Relaxed point defects in AlSeBr7 (Pc)

Each is one defect in a periodic cell, named by the atoms that it adds and removes. Nearby atoms may have rearranged, and its site needn't be the most stable one. Unless it was free, the lattice is the bulk crystal's, which may come from another functional.

One interstitial Co atom (Al8Br56CoSe8, atomic moments summing to 2.8 μB), loosely relaxed in r2SCAN+rVV10:
73
Lattice="-13.0363 0 0.0199 -6.5181 12.9033 0.0099 2.716 0 -14.3201" pbc="T T T"
Br -8.225 7.676 -14.287
Al -10.393 12.72 -14.259
Br -8.098 12.626 -14.128
Co -8.545 9.954 -13.156
Br -11.537 6.85 -12.627
Br -11.094 0.812 -12.365
Br -6.969 4.223 -12.389
Br -0.552 4.34 -12.403
Br -4.7 0.67 -12.306
Br -4.681 7.141 -12.323
Br -6.477 10.239 -12.253
Br -13.525 10.553 -12.242
Se -8.788 2.781 -12.019
Se -2.257 2.813 -11.95
Se -15.397 9.2 -11.867
Se -9.938 9.209 -11.268
Br -3.679 4.016 -10.551
Br -10.097 4.056 -10.566
Br -7.791 1.325 -10.458
Br -1.168 1.395 -10.445
Br -8.525 7.575 -10.375
Br -14.399 7.656 -10.398
Br -3.518 10.516 -10.372
Br -9.462 10.958 -9.84
Br -6.044 5.541 -9.085
Br -12.615 5.498 -8.988
Br -6.103 12.054 -9.016
Br -12.791 12.057 -8.872
Br -11.714 2.33 -7.276
Br -11.707 8.738 -7.349
Br -5.227 8.735 -7.322
Br -5.339 2.378 -7.232
Al -11.549 6.448 -7.168
Al -5.048 6.438 -7.205
Al -11.608 0.039 -7.144
Al -5.177 0.09 -7.095
Br -9.373 5.668 -7.132
Br -2.861 5.69 -7.138
Br -15.955 12.157 -7.072
Br -9.444 12.433 -7.003
Br -8.326 2.409 -5.253
Br -6.086 5.695 -5.262
Br -14.931 8.889 -5.303
Br -8.389 8.882 -5.319
Br -1.809 2.471 -5.185
Br -12.56 5.709 -5.211
Br -6.131 12.157 -5.233
Br -12.626 12.181 -5.121
Se -10.211 10.263 -4.855
Se -10.198 3.743 -4.834
Se -3.708 3.777 -4.812
Se -16.808 10.21 -4.85
Br -11.433 2.361 -3.415
Br -11.495 8.921 -3.435
Br -4.995 8.856 -3.414
Br -4.902 2.431 -3.31
Br -9.241 5.214 -3.265
Br -2.744 5.293 -3.304
Br -15.863 11.673 -3.274
Br -9.206 11.67 -3.267
Br -14.039 7.46 -2.006
Br -7.365 0.913 -1.797
Br -0.994 0.964 -1.798
Br -7.634 7.469 -1.798
Br -12.634 4.287 -0.505
Br -6.521 4.226 -0.216
Al -12.981 6.514 -0.186
Br -6.258 10.687 -0.225
Br -4.333 7.38 -0.076
Br -13.585 10.436 -0.115
Al -12.833 0.061 -0.01
Br -10.665 0.887 -0.031
Al -6.476 6.524 -0.029

One interstitial Co atom (Al8Br56CoSe8, charge +2, atomic moments summing to 2.9 μB), loosely relaxed in r2SCAN+rVV10:
73
Lattice="-13.0363 0 0.0199 -6.5181 12.9033 0.0099 2.716 0 -14.3201" pbc="T T T"
Al -3.758 0.124 -14.306
Br -1.41 7.155 -14.276
Al -10.31 0.01 -14.231
Br -8.146 0.823 -14.229
Br -1.599 0.954 -14.216
Al -3.614 6.504 -14.216
Br -7.955 7.463 -14.237
Br -13.331 10.48 -12.627
Br -4.816 0.89 -12.375
Br -7.164 4.197 -12.388
Br 1.706 0.757 -12.282
Br -0.584 4.037 -12.282
Br -4.649 7.305 -12.316
Br -11.046 7.415 -12.306
Se -2.603 2.893 -12.123
Se -8.861 9.122 -12.027
Se -15.18 9.214 -11.995
Br -7.166 10.92 -12.035
Se -8.971 2.776 -11.949
Br -3.807 4.18 -10.608
Br -10.273 4.082 -10.505
Br -14.192 7.715 -10.47
Br -7.782 7.743 -10.469
Br -10.216 10.508 -10.451
Br -16.209 10.607 -10.454
Br -7.952 1.356 -10.407
Br -1.762 1.441 -10.101
Co -8.307 11.971 -9.84
Br -6.276 5.542 -9.007
Br -12.648 11.963 -9.039
Br -12.733 5.461 -8.946
Br -6.048 11.714 -8.905
Br -5.147 2.293 -7.399
Br -9.263 12.186 -7.383
Al -5.019 0.016 -7.27
Br -11.962 2.173 -7.282
Br -11.617 8.654 -7.286
Br -5.164 8.684 -7.282
Br -2.973 5.568 -7.207
Al -5.124 6.394 -7.174
Br -15.967 12.123 -7.181
Br -9.474 5.492 -7.099
Al -11.611 6.357 -7.121
Al -18.138 12.845 -6.981
Br -14.803 8.726 -5.342
Br -12.36 12.134 -5.264
Br -8.572 2.229 -5.182
Br -1.96 2.338 -5.169
Br -12.668 5.67 -5.173
Br -6.172 5.652 -5.241
Br -8.323 8.526 -5.08
Br -6.06 12.006 -5.097
Se -3.792 3.739 -4.805
Se -16.629 10.059 -4.803
Se -10.364 3.664 -4.745
Se -10.071 10.024 -4.746
Br -5.107 2.434 -3.379
Br -11.54 8.84 -3.384
Br -11.658 2.374 -3.291
Br -2.842 5.21 -3.26
Br -4.796 8.737 -3.336
Br -15.616 11.545 -3.301
Br -9.332 5.098 -3.209
Br -9.101 11.499 -3.207
Br -7.554 0.968 -1.83
Br -7.405 7.235 -1.778
Br -13.952 7.583 -1.803
Br -1.102 0.937 -1.737
Br -6.504 4.144 -0.05
Br -13.116 4.361 -0.105
Br -6.586 10.62 -0.06
Br -13.018 10.724 -0.059
Al -12.864 6.628 -0.028

One interstitial Ni atom (Al8Br56NiSe8, charge +2, atomic moments summing to 1.9 μB), relaxed in r2SCAN+rVV10:
73
Lattice="-13.0363 0 0.0199 -6.5181 12.9033 0.0099 2.716 0 -14.3201" pbc="T T T"
Al -10.19 6.623 -14.275
Br -7.992 7.347 -14.283
Al -16.767 12.869 -14.284
Br -10.291 10.626 -14.213
Al -3.698 0.005 -14.071
Br -8.113 0.778 -14.137
Br -1.387 0.596 -13.853
Br -0.418 4.152 -12.523
Br -13.291 10.396 -12.538
Br -6.668 10.386 -12.53
Br -7.003 4.213 -12.402
Br -4.641 7.259 -12.367
Br 1.802 0.613 -12.176
Br -4.686 0.882 -12.185
Br -11.003 7.415 -12.189
Se -2.401 3.026 -12.065
Se -15.157 9.132 -11.962
Se -8.773 9.08 -11.925
Se -8.793 2.879 -11.798
Ni -6.949 12.624 -11.588
Br -3.589 4.277 -10.53
Br -14.187 7.568 -10.498
Br -10.074 4.191 -10.374
Br -7.724 7.639 -10.412
Br -9.694 10.59 -10.387
Br -7.777 1.383 -10.302
Br -1.394 1.536 -10.297
Br -16.132 10.486 -10.342
Br -6.312 11.729 -9.244
Br -6.099 5.451 -9.007
Br -12.815 12.003 -9.005
Br -12.668 5.435 -8.933
Br -11.931 2.181 -7.513
Al -5.265 12.82 -7.366
Br -5.226 2.304 -7.297
Br -11.83 8.689 -7.275
Br -5.243 8.677 -7.34
Br -16.133 12.061 -7.338
Al -5.198 0.008 -7.191
Br -9.549 12.098 -7.242
Br -9.435 5.652 -7.082
Br -2.874 5.659 -7.131
Al -11.619 6.405 -7.084
Al -5.06 6.388 -7.139
Br -6.306 12.021 -5.475
Br -14.96 8.895 -5.277
Br -8.472 2.194 -5.248
Br -1.866 2.316 -5.208
Br -6.107 5.615 -5.23
Br -8.555 8.766 -5.156
Br -12.729 12.177 -5.23
Br -12.601 5.626 -5.137
Se -16.872 10.163 -4.888
Se -10.271 3.617 -4.813
Se -3.687 3.708 -4.79
Se -10.356 10.201 -4.795
Br -5.068 8.818 -3.462
Br -11.565 2.312 -3.369
Br -4.944 2.392 -3.314
Br -9.261 5.054 -3.272
Br -11.675 8.952 -3.33
Br -16.021 11.694 -3.335
Br -9.361 11.68 -3.269
Br -2.734 5.188 -3.249
Br -7.492 7.254 -1.847
Br -7.261 0.901 -1.667
Br -1.106 0.999 -1.658
Br -14.043 7.559 -1.711
Br -6.525 10.594 -0.151
Br -4.185 7.245 -0.068
Br -6.467 4.168 -0.029
Br -13.177 4.347 0.018
Al -6.361 6.52 0.01

One interstitial Ni atom (Al8Br56NiSe8, charge +4, atomic moments summing to 1.9 μB), relaxed in r2SCAN+rVV10:
73
Lattice="-13.0363 0 0.0199 -6.5181 12.9033 0.0099 2.716 0 -14.3201" pbc="T T T"
Al -10.183 0.082 -14.263
Br -10.286 4.104 -14.271
Al -3.745 6.464 -14.289
Br -3.906 10.709 -14.259
Br -7.996 0.832 -14.247
Al -10.196 6.386 -14.083
Br -1.61 7.32 -14.121
Br -7.897 7.01 -13.868
Br -0.286 3.977 -12.565
Br -6.896 10.552 -12.642
Br -6.702 3.931 -12.514
Br -4.669 0.828 -12.4
Br -13.405 10.535 -12.445
Br -11.035 0.914 -12.198
Br -4.732 7.103 -12.178
Br -11.168 7.251 -12.187
Se -8.891 9.478 -12.109
Se -2.174 2.72 -12.042
Se -8.817 2.598 -11.948
Se -15.218 9.286 -11.782
Ni -6.967 6.174 -11.595
Br -1.228 1.159 -10.554
Br -10.017 10.768 -10.57
Br -7.763 1.168 -10.418
Br -9.79 4.078 -10.419
Br -3.183 4.068 -10.436
Br -14.233 7.715 -10.31
Br -7.901 8.012 -10.33
Br -16.272 10.652 -10.205
Br -6.329 5.301 -9.263
Br -12.792 5.522 -9.022
Br -12.636 11.918 -9.022
Br -6.186 11.915 -9.035
Br -5.42 8.687 -7.554
Br -5.292 2.294 -7.385
Br -3.112 5.634 -7.385
Al -5.277 6.421 -7.404
Br -11.979 2.312 -7.298
Br -9.589 5.667 -7.286
Br -11.84 8.789 -7.315
Br -16.053 12.207 -7.273
Al -5.101 0.02 -7.182
Al 1.287 0.04 -7.176
Al -11.748 6.505 -7.173
Br -9.433 12.175 -7.144
Br -6.376 5.647 -5.526
Br -12.727 12.152 -5.286
Br -8.62 2.258 -5.199
Br -1.992 2.461 -5.242
Br -12.773 5.758 -5.239
Br -15.062 8.579 -5.155
Br -8.456 8.759 -5.233
Br -6.152 12.127 -5.217
Se -3.882 3.747 -4.853
Se -10.383 3.726 -4.766
Se -16.844 10.02 -4.78
Se -10.251 10.161 -4.768
Br -5.166 2.402 -3.457
Br -5.173 8.791 -3.381
Br -11.702 2.481 -3.316
Br -9.341 5.181 -3.267
Br -3.036 5.249 -3.284
Br -11.51 8.844 -3.314
Br -15.841 11.503 -3.283
Br -9.287 11.634 -3.235
Br -7.513 0.787 -1.88
Br -0.996 0.987 -1.743
Br -13.76 7.308 -1.671
Br -7.607 7.462 -1.692
Br -6.506 4.187 -0.151
Br -4.21 0.822 -0.073
Al -6.383 0.068 -0.011
Br -13.001 10.614 -0.049

One interstitial Ni atom (Al8Br56NiSe8), loosely relaxed in r2SCAN+rVV10:
73
Lattice="-13.0363 0 0.0199 -6.5181 12.9033 0.0099 2.716 0 -14.3201" pbc="T T T"
Al -10.217 6.512 -14.279
Al -3.705 6.491 -14.28
Br -1.51 7.181 -14.262
Br -6.711 10.863 -12.75
Br -4.823 0.877 -12.489
Br 1.844 0.812 -12.371
Br -0.537 3.952 -12.277
Br -7.072 4.219 -12.346
Br -11.23 7.238 -12.346
Br -4.712 7.221 -12.327
Br -13.524 10.565 -12.296
Se -2.478 2.678 -12.085
Se -8.89 2.799 -11.978
Se -8.761 9.494 -11.955
Se -15.355 9.167 -11.909
Ni -8.415 11.552 -11.341
Br -1.511 0.885 -10.583
Br -3.653 3.881 -10.468
Br -10.206 4.068 -10.521
Br -3.609 10.458 -10.475
Br -10.359 10.794 -10.454
Br -7.917 1.333 -10.408
Br -14.376 7.677 -10.381
Br -7.737 8.138 -10.345
Br -6.131 5.524 -8.999
Br -12.684 5.463 -8.947
Br -6.148 11.781 -8.94
Br -12.882 12.005 -8.811
Br -11.803 2.182 -7.329
Br -11.73 8.702 -7.295
Br -5.269 2.271 -7.22
Br -9.412 5.646 -7.155
Br -2.869 5.643 -7.152
Al -5.057 6.389 -7.16
Br -5.177 8.685 -7.245
Al -11.59 6.412 -7.142
Br -15.981 12.072 -7.068
Br -9.478 12.138 -7.116
Al -5.129 12.805 -7.123
Al -11.664 12.882 -7.055
Br -8.373 2.374 -5.331
Br -1.86 2.353 -5.211
Br -12.591 5.664 -5.186
Br -6.063 5.659 -5.196
Br -14.886 8.801 -5.203
Br -8.374 8.786 -5.232
Br -6.123 12.068 -5.165
Br -12.588 12.111 -5.071
Se -10.225 3.712 -4.842
Se -3.685 3.759 -4.805
Se -16.755 10.136 -4.77
Se -10.22 10.147 -4.777
Br -11.449 2.364 -3.378
Br -4.97 2.462 -3.351
Br -9.228 5.162 -3.29
Br -2.679 5.223 -3.264
Br -11.477 8.818 -3.332
Br -4.955 8.808 -3.32
Br -15.805 11.646 -3.246
Br -9.234 11.614 -3.228
Br -7.611 1.06 -1.946
Br -1.006 0.951 -1.826
Br -14.014 7.422 -1.811
Br -7.483 7.373 -1.81
Br -13.102 10.743 -0.223
Br -6.414 10.667 -0.181
Al -6.536 0.124 -0.137
Br -4.363 0.939 -0.077
Br -13.094 4.207 -0.126
Br -6.584 4.183 -0.1
Al -12.916 0.061 0.004
Br -10.757 0.861 0.008
Br -10.755 7.234 -0.02

One interstitial Ni atom (Al8Br56NiSe8, charge -2), loosely relaxed in r2SCAN+rVV10:
73
Lattice="-13.0363 0 0.0199 -6.5181 12.9033 0.0099 2.716 0 -14.3201" pbc="T T T"
Al -3.694 0.129 -14.308
Al -10.339 6.181 -14.296
Br -1.601 1.132 -14.225
Br -8.217 7.03 -14.105
Al -4.044 12.462 -13.98
Br -8.33 0.53 -13.949
Br -5.852 10.831 -13.396
Br -12.886 10.147 -13.329
Ni -3.642 10.193 -12.762
Br -11.677 6.703 -12.51
Br -4.386 7.5 -12.481
Br -4.806 0.721 -12.383
Br -7.066 3.848 -12.402
Br -0.788 4.5 -12.353
Br 1.669 0.995 -12.216
Se -9.009 2.556 -11.963
Se -2.547 2.963 -11.938
Se -8.951 9.177 -11.919
Se -14.641 10.367 -11.747
Br -10.12 4.029 -10.482
Br -3.89 4.182 -10.458
Br -14.199 8.386 -10.536
Br -4.034 10.529 -10.515
Br -9.8 10.821 -10.5
Br -1.522 1.518 -10.399
Br -8.064 1.133 -10.318
Br -8.029 7.724 -10.335
Br -12.872 5.593 -8.995
Br -6.609 12.09 -8.886
Br -6.291 5.37 -8.747
Br -12.959 11.811 -8.697
Al 1.134 0.017 -7.157
Br -5.336 2.129 -7.174
Br -11.955 2.319 -7.231
Br -11.835 8.637 -7.169
Br -5.298 8.628 -7.192
Br -16.234 12.195 -7.249
Br -9.566 5.593 -7.133
Al -11.76 6.325 -7.145
Br -9.594 11.976 -7.054
Br -2.943 5.626 -7.027
Al -5.137 6.329 -7.016
Al -11.763 12.735 -6.98
Br -14.682 9.177 -5.756
Br -8.389 2.422 -5.367
Br -8.354 8.793 -5.294
Br -12.708 5.529 -5.179
Br -2.024 2.023 -5.064
Br -6.237 12.146 -5.133
Br -6.053 5.639 -4.996
Se -16.654 10.151 -4.944
Br -12.564 12.113 -4.896
Se -10.297 3.676 -4.826
Se -3.751 3.572 -4.723
Se -10.225 10.07 -4.697
Br -15.767 11.697 -3.41
Br -11.369 2.262 -3.293
Br -5.147 2.407 -3.253
Br -9.328 5.21 -3.299
Br -11.4 8.629 -3.28
Br -4.218 8.551 -3.346
Br -2.62 4.988 -3.239
Br -9.171 11.478 -3.107
Br -13.962 7.18 -1.88
Br -7.641 1.013 -1.764
Br -7.933 7.493 -1.849
Br -1.046 0.583 -1.636
Br -4.41 6.915 -0.715
Br -5.737 10.368 -0.667
Br -12.581 10.802 -0.395
Br -13.052 3.897 -0.271
Al -6.619 6.552 -0.198
Br -6.981 4.273 -0.116

One interstitial Ni atom (Al8Br56NiSe8, charge -1, atomic moments summing to 2.5 μB), loosely relaxed in r2SCAN+rVV10:
73
Lattice="-13.0363 0 0.0199 -6.5181 12.9033 0.0099 2.716 0 -14.3201" pbc="T T T"
Al -3.647 0.153 -14.246
Br -8.41 0.719 -14.175
Br -1.568 1.176 -14.206
Br -8.131 7.154 -14.171
Al -4.127 12.541 -14.16
Br -5.997 10.881 -13.495
Br -12.861 10.202 -12.991
Ni -3.895 9.778 -12.644
Br -4.44 7.407 -12.512
Br -7.083 3.894 -12.437
Br -11.393 6.884 -12.376
Br -4.704 0.765 -12.288
Br -0.755 4.495 -12.336
Br 1.757 0.841 -12.194
Se -9 2.539 -12.027
Se -2.506 2.983 -11.93
Se -8.935 9.118 -11.94
Se -14.726 10.025 -11.507
Br -7.987 1.051 -10.494
Br -3.853 4.214 -10.462
Br -7.82 7.734 -10.465
Br -9.898 10.577 -10.452
Br -1.469 1.534 -10.386
Br -10.096 3.918 -10.427
Br -14.202 8.052 -10.372
Br -4.218 10.153 -10.311
Br -12.855 5.435 -8.921
Br -12.861 11.812 -8.86
Br -6.568 12.179 -8.912
Br -6.299 5.478 -8.822
Br -5.341 2.186 -7.283
Br -16.188 12.197 -7.271
Br -11.835 8.585 -7.23
Al 1.185 0.02 -7.133
Br -11.926 2.322 -7.14
Br -9.558 5.56 -7.092
Al -11.758 6.275 -7.101
Br -5.4 8.674 -7.124
Br -9.58 12.031 -7.139
Al -11.753 12.795 -7.103
Br -2.991 5.683 -7.043
Al -5.182 6.381 -7.011
Br -14.709 9.156 -5.769
Br -8.414 2.377 -5.257
Br -8.406 8.823 -5.325
Br -1.999 2.143 -5.179
Br -12.709 5.534 -5.118
Br -12.635 12.148 -5.065
Br -6.208 12.094 -5.144
Br -6.121 5.609 -5.035
Se -16.649 10.183 -4.962
Se -3.777 3.605 -4.765
Se -10.307 3.66 -4.754
Se -10.293 10.094 -4.792
Br -4.257 8.606 -3.369
Br -15.739 11.698 -3.415
Br -5.119 2.365 -3.307
Br -9.342 5.211 -3.256
Br -11.48 8.705 -3.335
Br -11.379 2.276 -3.206
Br -2.724 5.024 -3.234
Br -9.279 11.535 -3.217
Br -7.817 7.565 -1.904
Br -13.977 7.3 -1.83
Br -1.189 0.677 -1.744
Br -7.595 0.962 -1.718
Br -4.324 7.049 -0.575
Br -5.718 10.494 -0.521
Br -13.091 4.023 -0.251
Al -6.533 6.559 -0.294
Br -6.901 4.295 -0.183
Br -12.553 10.795 -0.23
Al -12.999 6.298 0.012

One interstitial Ni atom (Al8Br56NiSe8, charge +1, atomic moments summing to 1.1 μB), relaxed in r2SCAN+rVV10:
73
Lattice="-13.0363 0 0.0199 -6.5181 12.9033 0.0099 2.716 0 -14.3201" pbc="T T T"
Al -3.705 6.545 -14.302
Br -8.023 0.797 -14.221
Br -8.098 7.332 -14.214
Br -10.323 10.613 -14.233
Al -10.174 12.891 -14.115
Br -1.383 0.695 -13.999
Br -13.328 10.416 -12.476
Br -6.745 10.514 -12.506
Br -6.954 4.228 -12.379
Br -0.51 4.315 -12.357
Br -11.364 7.035 -12.379
Br 1.862 0.828 -12.298
Br -4.684 7.277 -12.342
Br -4.653 0.866 -12.235
Se -2.399 3 -12.024
Se -15.227 9.176 -11.955
Se -8.758 2.871 -11.894
Se -8.952 9.03 -11.799
Ni -6.842 12.696 -11.775
Br -3.678 4.185 -10.493
Br -16.33 10.574 -10.456
Br -7.762 1.382 -10.362
Br -1.388 1.471 -10.355
Br -10.047 4.156 -10.447
Br -14.301 7.668 -10.416
Br -7.894 7.591 -10.335
Br -9.851 10.58 -10.343
Br -6.235 11.86 -9.201
Br -6.07 5.405 -8.952
Br -12.794 11.984 -8.98
Br -12.652 5.459 -8.936
Br -11.815 2.213 -7.445
Br -5.233 2.266 -7.261
Br -5.235 8.665 -7.309
Al -5.185 12.84 -7.316
Br -11.805 8.686 -7.246
Br -16.058 12.061 -7.231
Br -9.521 12.098 -7.162
Al -11.699 12.873 -7.151
Br -9.406 5.647 -7.109
Br -2.845 5.666 -7.099
Al -11.591 6.398 -7.098
Al -5.038 6.376 -7.113
Br -6.252 12.06 -5.417
Br -8.407 2.235 -5.21
Br -1.849 2.308 -5.215
Br -6.079 5.628 -5.184
Br -8.524 8.762 -5.176
Br -14.978 8.863 -5.209
Br -12.714 12.134 -5.197
Br -12.567 5.616 -5.144
Se -10.233 3.641 -4.814
Se -3.671 3.698 -4.781
Se -16.869 10.176 -4.845
Se -10.339 10.179 -4.785
Br -11.535 2.319 -3.395
Br -5.1 8.853 -3.421
Br -4.919 2.375 -3.301
Br -9.259 5.093 -3.258
Br -11.638 8.903 -3.321
Br -15.986 11.685 -3.285
Br -2.681 5.17 -3.249
Br -9.332 11.642 -3.25
Br -1.02 0.957 -1.761
Br -7.551 7.34 -1.822
Br -14.029 7.447 -1.804
Br -7.259 0.893 -1.712
Br -12.97 4.179 -0.197
Br -6.505 4.21 -0.054
Br -4.247 7.289 -0.056
Br -6.455 10.643 -0.133
Al -12.895 0.014 -0.003
Al -12.959 6.47 0.001

One interstitial Ni atom (Al8Br56NiSe8, charge +3, atomic moments summing to 1.1 μB), relaxed in r2SCAN+rVV10:
73
Lattice="-13.0363 0 0.0199 -6.5181 12.9033 0.0099 2.716 0 -14.3201" pbc="T T T"
Al -10.175 0.103 -14.265
Al -3.739 6.454 -14.307
Br -3.91 10.73 -14.267
Br -7.984 0.841 -14.249
Br -10.272 4.124 -14.234
Al -10.188 6.406 -14.066
Br -1.6 7.293 -14.147
Br -7.883 7.016 -13.862
Br -6.881 10.573 -12.632
Br -6.683 3.937 -12.492
Br -0.269 3.964 -12.55
Br -13.387 10.523 -12.47
Br -4.65 0.831 -12.393
Br -11.027 0.909 -12.191
Br -4.715 7.086 -12.176
Br -11.138 7.273 -12.159
Se -8.875 9.495 -12.094
Se -2.16 2.708 -12.021
Se -8.8 2.595 -11.919
Se -15.214 9.286 -11.795
Ni -6.943 6.193 -11.591
Br -1.188 1.149 -10.552
Br -10.032 10.775 -10.569
Br -7.719 1.137 -10.434
Br -9.761 4.052 -10.367
Br -3.143 4.053 -10.396
Br -14.229 7.721 -10.323
Br -7.875 8.044 -10.32
Br -16.258 10.653 -10.222
Br -6.341 5.31 -9.248
Br -12.792 5.506 -9.007
Br -12.622 11.895 -9.025
Br -6.184 11.91 -9.001
Br -5.417 8.69 -7.546
Br -5.279 2.265 -7.376
Br -3.11 5.652 -7.381
Al -5.28 6.422 -7.391
Br -11.961 2.293 -7.267
Br -9.582 5.654 -7.27
Br -11.804 8.769 -7.323
Al -11.743 6.487 -7.162
Br -16.03 12.191 -7.224
Al -11.603 12.887 -7.173
Al 1.312 0.018 -7.15
Br -9.412 12.156 -7.122
Br -6.37 5.631 -5.519
Br -1.963 2.499 -5.31
Br -12.698 12.125 -5.278
Br -8.608 2.293 -5.181
Br -12.757 5.751 -5.22
Br -15.03 8.623 -5.197
Br -8.438 8.78 -5.219
Br -6.128 12.108 -5.189
Se -3.882 3.746 -4.916
Se -10.383 3.753 -4.768
Se -16.826 10.048 -4.799
Se -10.251 10.174 -4.79
Br -5.115 2.376 -3.492
Br -5.125 8.794 -3.391
Br -11.693 2.503 -3.306
Br -9.348 5.215 -3.267
Br -3.063 5.27 -3.342
Br -11.494 8.853 -3.318
Br -15.814 11.519 -3.295
Br -9.293 11.649 -3.251
Br -7.503 0.799 -1.88
Br -0.994 1.024 -1.729
Br -13.75 7.319 -1.654
Br -7.604 7.479 -1.686
Br -6.515 4.18 -0.159
Br -4.195 0.832 -0.074
Br -12.979 10.636 -0.053
Al -6.371 0.09 -0.015

One interstitial Ni atom (Al8Br56NiSe8, charge -3, atomic moments summing to 0.7 μB), loosely relaxed in r2SCAN+rVV10:
73
Lattice="-13.0363 0 0.0199 -6.5181 12.9033 0.0099 2.716 0 -14.3201" pbc="T T T"
Al -3.799 0.13 -14.262
Br -1.721 1.165 -14.296
Al -10.331 6.214 -14.287
Br -8.193 7.013 -14.048
Al -4.071 12.47 -14.017
Br -8.361 0.513 -13.897
Br -5.85 10.81 -13.455
Br -12.869 10.161 -13.324
Ni -3.633 10.21 -12.801
Br -11.682 6.717 -12.503
Br -4.301 7.515 -12.456
Br -7.085 3.798 -12.378
Br 1.595 1.01 -12.275
Br -0.814 4.498 -12.35
Br -4.78 0.691 -12.243
Se -9.052 2.545 -11.947
Se -2.561 2.959 -11.906
Se -8.915 9.177 -11.922
Se -14.641 10.406 -11.764
Br -4.047 10.588 -10.566
Br -10.164 4.046 -10.498
Br -14.202 8.444 -10.521
Br -9.729 10.801 -10.457
Br -1.495 1.539 -10.372
Br -3.881 4.188 -10.406
Br -7.946 7.722 -10.366
Br -8.131 1.128 -10.277
Br -12.926 5.578 -8.984
Br -6.576 12.128 -8.864
Br -6.241 5.426 -8.806
Br -12.907 11.814 -8.681
Br -5.218 8.791 -7.417
Br -11.706 2.278 -7.317
Br -16.149 12.147 -7.263
Br -5.326 2.133 -7.157
Br -9.595 5.52 -7.168
Br -11.748 8.609 -7.22
Al -11.775 6.297 -7.147
Al -5.169 6.507 -7.065
Al -5.298 12.885 -7.129
Br -9.574 11.93 -7.031
Br -3.005 5.814 -6.943
Al -11.725 12.749 -6.945
Br -14.593 9.175 -5.783
Br -1.679 2.228 -5.677
Br -8.41 2.406 -5.334
Br -12.723 5.555 -5.173
Br -8.409 8.568 -5.169
Br -6.341 6.021 -5.141
Br -6.114 12.027 -5.139
Se -16.589 10.131 -5.009
Se -10.323 3.646 -4.815
Br -12.51 12.172 -4.846
Se -10.209 10.009 -4.698
Se -3.674 3.249 -4.58
Br -4.19 8.499 -3.462
Br -15.75 11.656 -3.398
Br -11.427 2.214 -3.322
Br -11.48 8.659 -3.258
Br -9.37 5.152 -3.25
Br -9.137 11.439 -3.155
Br -5.604 2.841 -3.135
Br -2.492 4.537 -3.048
Br -13.928 7.214 -1.855
Br -7.962 7.47 -1.775
Br -1.036 0.598 -1.673
Br -7.977 0.916 -1.559
Br -4.413 6.82 -0.792
Br -5.713 10.372 -0.705
Br -12.602 10.81 -0.353
Br -13.013 3.919 -0.238
Al -6.598 6.531 -0.176
Br -7.053 4.27 0.007

One interstitial Ni atom (Al8Br56NiSe8, charge -4), relaxed in r2SCAN+rVV10:
73
Lattice="-13.0363 0 0.0199 -6.5181 12.9033 0.0099 2.716 0 -14.3201" pbc="T T T"
Br -7.86 0.678 -14.276
Al -10.039 0.021 -14.215
Br -4.107 4.232 -14.133
Al -4.082 6.523 -13.99
Br -7.596 5.317 -12.874
Br -7.003 10.869 -12.905
Br -13.23 10.274 -12.704
Br -11.444 6.756 -12.498
Br 1.915 0.798 -12.395
Br -4.699 0.984 -12.339
Br -0.419 4.263 -12.321
Ni -8.234 7.433 -12.211
Se -2.227 2.797 -11.981
Br -4.713 7.471 -11.951
Se -15.233 9.239 -12
Se -8.023 3.033 -11.174
Se -7.846 9.394 -11.237
Br -9.86 10.487 -10.596
Br -1.241 1.258 -10.49
Br -3.561 4.035 -10.489
Br -10.088 3.807 -10.45
Br -14.256 7.756 -10.413
Br -16.063 10.744 -10.422
Br -8.541 7.086 -9.962
Br -7.894 1.027 -9.945
Br -5.887 5.142 -9.051
Br -6.376 11.915 -8.999
Br -12.487 5.593 -8.903
Br -12.425 11.459 -8.92
Br -4.859 2.079 -7.57
Br -5.131 8.507 -7.629
Br -16.107 12.09 -7.414
Br -11.818 2.258 -7.329
Al -4.906 6.268 -7.318
Br -2.701 5.579 -7.159
Br -10.888 8.519 -7.151
Al -11.565 12.712 -7.195
Al -5.209 12.843 -7.207
Al -11.291 6.261 -7.06
Br -9.202 5.249 -7.028
Br -9.421 11.955 -6.77
Br -14.369 9.071 -6.235
Br -5.971 5.524 -5.376
Br -12.944 12.444 -5.373
Br -8.387 1.996 -5.284
Br -12.435 5.556 -5.172
Br -6.124 12.2 -5.224
Br -1.834 2.228 -4.979
Se -3.669 3.695 -4.888
Se -16.347 9.375 -4.887
Se -10.148 3.47 -4.795
Se -10.495 10.193 -4.522
Br -8.103 9.306 -4.18
Br -5.662 8.7 -3.565
Br -5.111 2.538 -3.428
Br -2.805 5.309 -3.388
Br -11.904 8.703 -3.413
Br -11.383 2.136 -3.326
Br -15.634 10.977 -3.324
Br -9.131 4.928 -3.214
Br -10.275 11.78 -2.814
Br -7.556 1.264 -1.888
Br -0.8 0.752 -1.823
Br -14.611 7.705 -1.81
Br -8.149 7.285 -1.333
Br -12.939 4.494 -1.006
Al -13.263 6.612 -0.271
Br -4.302 0.978 -0.156
Br -13.314 10.954 -0.187
Al -6.531 0.307 -0.064
Br -11.345 8.039 -0.103
Br -4.611 7.191 -0.011
Br -6.314 10.574 -0.041
